Relaxed structures from a DFT study of an O vacancy near the interface of orthorhombic Hf0.5Zr0.5O2(100) on amorphous SiO2

They can include metastable forms and reference structures, such as a clean host or a free molecule. Learned potentials proposed many of the starting structures, and made any amorphous part.

A periodic cell (Hf50O347Si74Zr50, charge +1, net moment 1 μB), relaxed in HSE06:
521
Lattice="11.3553 11.343 0 -11.2586 11.343 0 0 0 25.8547" pbc="T T T"
O -1.613 7.958 0.018
O -1.557 19.318 0.03
O -0.08 10.222 0.078
O 2.939 17.335 0.145
O -0.054 21.583 0.07
O 2.9 5.98 0.15
O -6.34 7.639 0.239
O 4.99 7.614 0.2
O 7.29 8.848 0.244
O -4.512 12.414 0.18
O 6.784 12.382 0.209
O 0.367 6.769 0.301
O -4.031 8.844 0.258
O -1.937 13.232 0.283
O 9.353 13.225 0.299
O 0.415 18.128 0.32
O -8.852 10.913 0.38
O 2.481 10.88 0.429
O -6.351 15.46 0.4
O 4.935 15.46 0.432
Hf 1.097 4.955 0.948
Zr -2.2 4.114 0.962
Hf 3.576 9.184 0.951
Hf -7.745 9.278 1.042
Zr -8.845 13.161 0.958
Zr 2.462 13.169 0.99
Zr -2.132 15.47 0.961
Hf 1.163 16.328 0.977
Zr -0.021 8.551 1.218
Zr 0.032 19.926 1.226
Zr 4.661 5.811 1.302
Zr -4.487 10.689 1.276
Zr 6.81 10.665 1.331
Zr 4.688 17.175 1.304
Hf -3.091 7.38 1.396
Hf -0.812 11.931 1.422
Hf 10.505 11.939 1.444
Hf -5.336 14.118 1.37
Hf 5.957 14.114 1.388
Hf -3.033 18.739 1.4
O -2.535 10.753 1.746
O 8.78 10.756 1.775
O -7.015 12.963 1.79
O -0.399 3.722 1.857
O -4.722 6.192 1.875
O 1.868 8.511 1.899
O 4.272 12.968 1.856
O -0.338 15.059 1.867
O -4.659 17.539 1.868
O 1.913 19.811 1.887
O 2.012 3.406 2.444
O -5.998 10.093 2.407
O 5.25 10.136 2.447
O -3.563 14.666 2.442
O 7.726 14.677 2.448
O 0.922 1.093 2.464
O 0.953 12.413 2.453
O 2.056 14.725 2.49
O -2.424 5.607 2.594
O 3.191 5.591 2.646
O -1.427 7.922 2.564
O 4.163 7.911 2.624
O 3.209 16.924 2.636
O -2.37 16.957 2.594
O -1.383 19.285 2.576
O -7.153 7.91 2.661
O -0.322 10.21 2.688
O -0.237 21.574 2.704
O -4.785 12.371 2.754
O 6.535 12.375 2.767
O 0.702 6.202 2.926
O 7.443 8.745 2.928
O 0.739 17.531 2.935
O -3.835 8.689 2.955
O -8.298 10.763 3.044
O -5.968 15.411 2.989
O 5.328 15.404 3.022
O -1.515 1.637 3.112
O -1.45 12.956 3.119
O 2.99 10.846 3.366
Zr 0.253 2.851 3.623
Zr 2.426 7.337 3.607
Zr -6.673 11.857 3.619
Zr 0.296 14.182 3.628
Zr 2.464 18.686 3.618
Zr -4.254 5.126 3.664
Zr -2.088 9.681 3.729
Zr 9.255 9.714 3.729
Zr 4.658 11.912 3.702
Zr -4.197 16.466 3.656
Hf 3.423 4.083 4.01
Hf -1.005 6.305 4.022
Hf -5.668 8.602 3.968
Hf 5.625 8.621 3.965
Hf -10.055 10.893 3.991
Hf 1.148 10.866 3.959
Hf -3.306 13.16 4.026
Hf 8.004 13.169 4.03
Hf 3.469 15.445 4.032
Hf -0.963 17.658 4.024
O -0.952 4.258 4.53
O -5.474 6.55 4.482
O 5.844 6.56 4.457
O 1.262 8.813 4.525
O -3.204 11.114 4.535
O -7.738 13.348 4.471
O -0.905 15.601 4.525
O 1.304 20.152 4.508
O 8.098 11.118 4.551
O 3.567 13.381 4.566
O 0.514 1.294 5.035
O -6.234 10.359 5.034
O 2.759 5.821 5.104
O -1.727 8.099 5.058
O 5.028 10.368 5.111
O 0.691 12.581 5.063
O -3.943 14.908 5.062
O 7.346 14.913 5.069
O 2.809 17.184 5.117
O -1.697 19.455 5.06
O 1.688 3.559 5.232
O -2.83 5.834 5.227
O 3.95 8.078 5.25
O 1.705 14.94 5.245
O -2.781 17.179 5.224
O -7.353 8.099 5.269
O -0.605 10.39 5.28
O 6.234 12.647 5.35
O -0.545 21.736 5.278
O -5.041 12.648 5.354
O 0.198 6.55 5.713
O -4.319 8.842 5.656
O 6.959 8.846 5.66
O -8.827 11.109 5.719
O -2.029 13.386 5.735
O -6.553 15.621 5.695
O 4.733 15.635 5.731
O 0.233 17.903 5.717
O 9.228 13.387 5.761
Zr -2.196 4.096 6.309
Zr 4.586 6.332 6.263
Zr 0.08 8.639 6.28
Zr -4.449 10.897 6.297
Zr 6.865 10.905 6.308
Zr -8.945 13.155 6.289
Zr 2.357 13.272 6.348
Zr -2.14 15.441 6.3
Zr 4.625 17.71 6.294
Zr 0.123 19.997 6.277
Hf -3.184 7.44 6.596
Hf -7.657 9.698 6.618
Hf -0.89 11.984 6.636
Hf 10.42 11.995 6.619
Hf -3.139 18.791 6.593
Hf 1.368 5.148 6.653
Hf 3.708 9.636 6.661
Hf -5.392 14.234 6.668
Hf 5.907 14.249 6.673
Hf 1.403 16.528 6.666
O -4.879 6.267 7.118
O 1.937 8.609 7.131
O -4.832 17.6 7.103
O 1.97 19.932 7.137
O -0.359 4.012 7.176
O -2.625 10.874 7.189
O 8.68 10.865 7.19
O -7.121 13.117 7.193
O 4.189 13.115 7.209
O -0.306 15.355 7.182
O 0.83 1.158 7.596
O -1.413 7.976 7.641
O 0.891 12.491 7.595
O -1.363 19.324 7.642
O 3.15 5.691 7.675
O 5.431 10.244 7.698
O -5.9 10.258 7.654
O -3.621 14.794 7.715
O 7.674 14.802 7.724
O 3.189 17.037 7.694
O -2.533 5.712 7.846
O -0.27 10.236 7.833
O -2.484 17.058 7.841
O -0.222 21.585 7.83
O 1.992 3.421 7.937
O -7.035 8.009 7.873
O 4.28 8.012 7.854
O 2.043 14.769 7.941
O -4.737 12.528 7.991
O 6.57 12.528 7.987
O 0.764 6.305 8.33
O -3.784 8.604 8.314
O 7.528 8.59 8.319
O 3.059 10.873 8.273
O 0.806 17.647 8.346
O -1.529 1.788 8.422
O -8.234 10.85 8.372
O -1.475 13.127 8.42
O -6.008 15.334 8.41
O 5.295 15.336 8.422
Zr -4.363 5.246 8.921
Zr 2.499 7.443 8.883
Zr -2.083 9.756 8.893
Zr 9.23 9.761 8.891
Zr -4.312 16.584 8.911
Zr 2.554 18.805 8.89
Zr 0.185 2.907 8.954
Zr -6.512 12.003 8.966
Zr 4.804 12.01 8.973
Zr 0.221 14.257 8.965
Hf 1.23 10.847 9.144
Hf -1.092 6.439 9.182
Hf -10.081 10.846 9.152
Hf -1.05 17.791 9.186
Hf -5.598 8.731 9.293
Hf 5.724 8.729 9.313
Hf 3.433 4.051 9.351
Hf -3.322 13.292 9.359
Hf 7.989 13.296 9.358
Hf 3.484 15.414 9.369
O 1.229 8.796 9.645
O -5.598 6.639 9.688
O 5.713 6.637 9.674
O 1.264 20.139 9.657
O -0.981 4.382 9.831
O -0.937 15.727 9.831
O -2.986 11.305 9.979
O 8.306 11.305 9.976
O -7.71 13.336 9.999
O 3.592 13.34 9.992
O 0.649 1.241 10.1
O 0.697 12.585 10.096
O 2.74 5.844 10.244
O -1.694 8.179 10.228
O -6.128 10.495 10.245
O -1.652 19.527 10.233
O 5.144 10.493 10.264
O 2.785 17.201 10.26
O -2.884 5.999 10.402
O -0.575 10.402 10.362
O -3.945 15.075 10.404
O 7.358 15.076 10.412
O -2.838 17.34 10.4
O -0.538 21.748 10.365
O -7.406 8.232 10.549
O 3.9 8.217 10.528
O 1.617 3.564 10.626
O -5.049 12.822 10.637
O 6.246 12.823 10.63
O 1.662 14.913 10.628
O -4.267 8.99 10.933
O 7.032 8.994 10.938
O 0.026 6.584 11.002
O -6.583 15.677 11.04
O 0.06 17.926 11.014
O -2.142 2.24 11.142
O -9.037 10.871 11.118
O 2.292 10.878 11.083
O -2.085 13.584 11.138
O 4.718 15.683 11.05
Zr 4.46 6.426 11.44
Zr 0.137 8.691 11.444
Zr -2.262 4.306 11.499
Zr -9.081 12.916 11.517
Zr 2.228 12.92 11.512
Zr -2.214 15.647 11.499
Zr 4.507 17.785 11.454
Zr 0.181 20.037 11.451
Zr -4.563 10.99 11.69
Zr 6.739 11 11.692
Hf -1.274 11.777 11.666
Hf 10.031 11.779 11.669
Hf -3.066 7.588 11.836
Hf -3.017 18.928 11.836
Hf 1.233 5.285 11.851
Hf 1.278 16.637 11.862
O 6.388 6.415 12.143
Hf -5.351 14.414 12.112
Hf 5.955 14.421 12.118
O -4.919 6.42 12.153
O 1.833 8.28 12.27
Hf -7.958 9.538 12.326
Hf 3.369 9.537 12.301
O 1.871 19.614 12.286
O -0.44 4.015 12.515
O -0.394 15.357 12.523
O 0.272 1.507 12.594
O -2.85 11.158 12.598
O 8.45 11.161 12.599
O 0.325 12.852 12.592
O 3.009 5.841 12.82
O 3.054 17.191 12.834
O -1.406 8.212 12.877
O -0.341 10.357 12.94
O -1.364 19.554 12.882
O -0.302 21.7 12.944
O -2.524 5.836 12.99
O -7.795 12.345 12.966
O 3.51 12.348 12.962
O -2.479 17.179 12.987
O -6.136 10.42 13.084
O 5.177 10.423 13.089
O -5.182 12.638 13.138
O 6.121 12.643 13.135
O -6.684 7.778 13.181
O 4.622 7.778 13.159
O -3.806 15.189 13.22
O 7.5 15.192 13.227
O 1.888 3.294 13.272
O 1.938 14.642 13.277
Si 0.276 2.888 13.41
Si 0.327 14.23 13.416
O -4.011 8.329 13.52
O 7.292 8.322 13.517
Si -5.193 7.281 13.568
Si 6.109 7.276 13.557
O -6.736 14.779 13.56
O 4.572 14.785 13.568
O 0.808 5.876 13.765
Si -6.471 11.873 13.785
Si 4.833 11.876 13.787
O 0.852 17.22 13.777
Si -0.961 9.303 14.021
Si -0.926 20.648 14.024
Si -3.491 5.192 14.148
Si -3.447 16.532 14.142
O -8.6 9.885 14.185
O 2.72 9.884 14.162
Si 2.284 6.146 14.314
Si 2.327 17.495 14.327
Si 3.161 3.525 14.383
Si 3.21 14.876 14.389
O -4.812 6.066 14.61
O -4.772 17.403 14.601
O 0.324 8.745 14.804
O 0.355 20.093 14.816
O -0.289 2.678 14.856
O -0.227 14.01 14.865
O -2.086 9.608 15.139
O 9.198 9.612 15.132
O 2.896 4.908 15.163
O 2.549 7.465 15.178
Si 1.891 8.951 15.169
O 2.944 16.257 15.172
O 2.579 18.811 15.199
Si 1.92 20.297 15.19
O -6.507 12.025 15.409
O 4.8 12.032 15.41
O -2.619 5.006 15.488
O -8.399 13.71 15.474
O 2.914 13.721 15.483
O -2.571 16.35 15.479
O -10.918 11.637 15.977
O 0.412 11.641 16.008
Si -0.26 1.769 16.191
Si -0.207 13.11 16.206
Si -7.167 13.179 16.37
Si 4.148 13.188 16.376
O -1.745 18.706 16.448
O -1.777 7.358 16.457
O -6.21 14.494 16.535
O 5.115 14.495 16.545
Si -2.071 8.947 16.635
O -1.758 12.92 16.606
O 9.547 12.93 16.603
Si -2.052 20.293 16.628
Si -1.899 5.775 16.733
O 1.808 9.56 16.685
Si -1.858 17.122 16.725
O 1.825 20.912 16.705
O -0.507 5.014 17.052
O -0.468 16.361 17.058
Si 0.573 10.49 17.162
Si 0.582 21.847 17.152
O 0.541 2.638 17.29
O 0.578 13.983 17.314
O -3.777 14.407 17.328
O -3.493 9.148 17.435
O 7.784 9.147 17.428
O -0.827 9.676 17.396
O 7.541 14.402 17.362
O -0.815 21.029 17.391
Si -5.235 14.918 17.753
Si 6.081 14.921 17.769
O -7.598 12.741 17.874
O 3.715 12.75 17.879
Si -2.571 13.509 17.867
Si 8.756 13.506 17.882
Si -0.217 3.81 18.11
O -2.68 5.567 18.114
Si -0.189 15.159 18.123
O -5.183 16.494 18.142
O -2.648 16.921 18.1
O 6.14 16.498 18.154
O 0.903 11.293 18.532
O -10.488 11.35 18.505
O -1.557 3.095 18.709
O -3.18 12.284 18.707
O 8.175 12.268 18.721
O -1.538 14.444 18.702
Si -4.205 8.909 18.901
Si 7.067 8.91 18.893
Si -3.975 5.803 19.012
O -5.719 14.087 19.048
Si -3.943 17.149 18.996
O 5.586 14.096 19.064
O -5.817 9.057 19.191
O 5.453 9.057 19.177
O 0.685 4.318 19.32
O -3.981 7.374 19.303
O 7.291 7.375 19.293
Si -7.022 13.184 19.343
O 0.701 15.663 19.344
Si 4.286 13.188 19.352
O 1.284 6.883 19.689
O 1.357 18.213 19.69
O -3.484 9.945 19.911
O 7.775 9.945 19.911
Si 0.329 10.92 19.997
Si -2.793 11.396 19.993
Si 8.51 11.373 20.015
O 0.662 20.692 20.015
Si 0.371 22.26 19.981
O 0.537 9.341 20.101
O -1.217 11.255 20.084
O -6.572 11.869 20.138
O 4.743 11.869 20.138
O 10.074 11.161 20.159
O -3.858 5.045 20.426
Si 1.168 5.416 20.365
O -8.191 8.686 20.423
O 3.079 8.712 20.412
O -7.975 13.993 20.392
O 3.333 13.986 20.408
O -3.807 16.387 20.405
Si 1.211 16.758 20.381
Si 1.55 8.21 20.579
Si -6.589 8.781 20.612
Si 4.685 8.786 20.601
Si 1.625 19.553 20.56
O 2.63 5.081 20.929
O 2.668 16.406 20.948
O -10.253 11.733 21.15
O 1.041 11.724 21.186
O -6.184 15.677 21.24
O 5.196 7.438 21.343
O -3.253 12.193 21.295
O 8.052 12.194 21.303
O 5.118 15.673 21.263
Si 3.559 3.885 21.437
O -6.072 7.439 21.36
Si 3.604 15.219 21.459
O 0.179 5.498 21.651
O -6.231 9.932 21.699
O 5.054 9.927 21.694
Si -6.572 11.497 21.717
Si 4.735 11.497 21.716
Si -4.671 15.938 21.688
Si 6.633 15.935 21.709
O 0.227 16.868 21.667
O 1.089 7.902 22.106
O 1.108 19.288 22.078
O -4.021 14.583 22.251
O 7.285 14.577 22.266
O -7.991 11.744 22.392
O 3.322 11.761 22.395
Si -4.014 12.99 22.433
Si 7.293 12.984 22.448
O -5.509 12.394 22.537
O 5.8 12.383 22.544
Si -9.565 11.957 22.576
Si 1.749 11.952 22.602
O -4.785 5.75 22.843
Si 0.46 6.584 22.825
O -4.73 17.103 22.815
Si 0.506 17.971 22.826
Si -5.812 7.004 22.898
Si 5.489 7.001 22.874
O 3.343 3.641 23.03
O 3.386 14.975 23.053
O 1.379 2.089 23.168
O 1.428 13.42 23.205
O 4.12 6.635 23.637
O -0.89 6.741 23.69
O 6.193 8.201 23.731
O -10.075 10.888 23.693
O 1.282 10.866 23.724
O 4.166 18.009 23.655
O -0.841 18.11 23.7
O 1.628 6.151 23.843
O -5.11 8.2 23.759
O -3.177 12.74 23.801
O 8.116 12.724 23.82
O 1.68 17.569 23.843
Si 2.487 2.82 24.136
Si 2.538 14.159 24.169
Si 2.85 6.872 24.631
Si 2.898 18.275 24.654
O -7.964 13.063 24.982
O 3.348 13.059 25.016
O 2.691 8.409 25.12
Si 5.926 8.657 25.236
O 2.748 19.802 25.161
Si -1.107 6.424 25.277
Si -5.409 8.665 25.256
Si -10.166 11.078 25.277
Si 1.176 11.057 25.307
Si 7.964 13.225 25.319
Si -3.323 13.252 25.296
Si -1.045 17.784 25.288
O 1.858 3.558 25.497
O -0.623 4.786 25.546
O 1.912 14.9 25.532
O -6.081 10.09 25.638
O 5.227 10.064 25.645
O -0.558 16.144 25.56
O 7.475 14.726 25.68
O -3.802 14.751 25.666
O 0.587 1.199 25.798
O -2.661 5.879 25.829
O 0.658 12.522 25.806
O -2.599 17.239 25.835
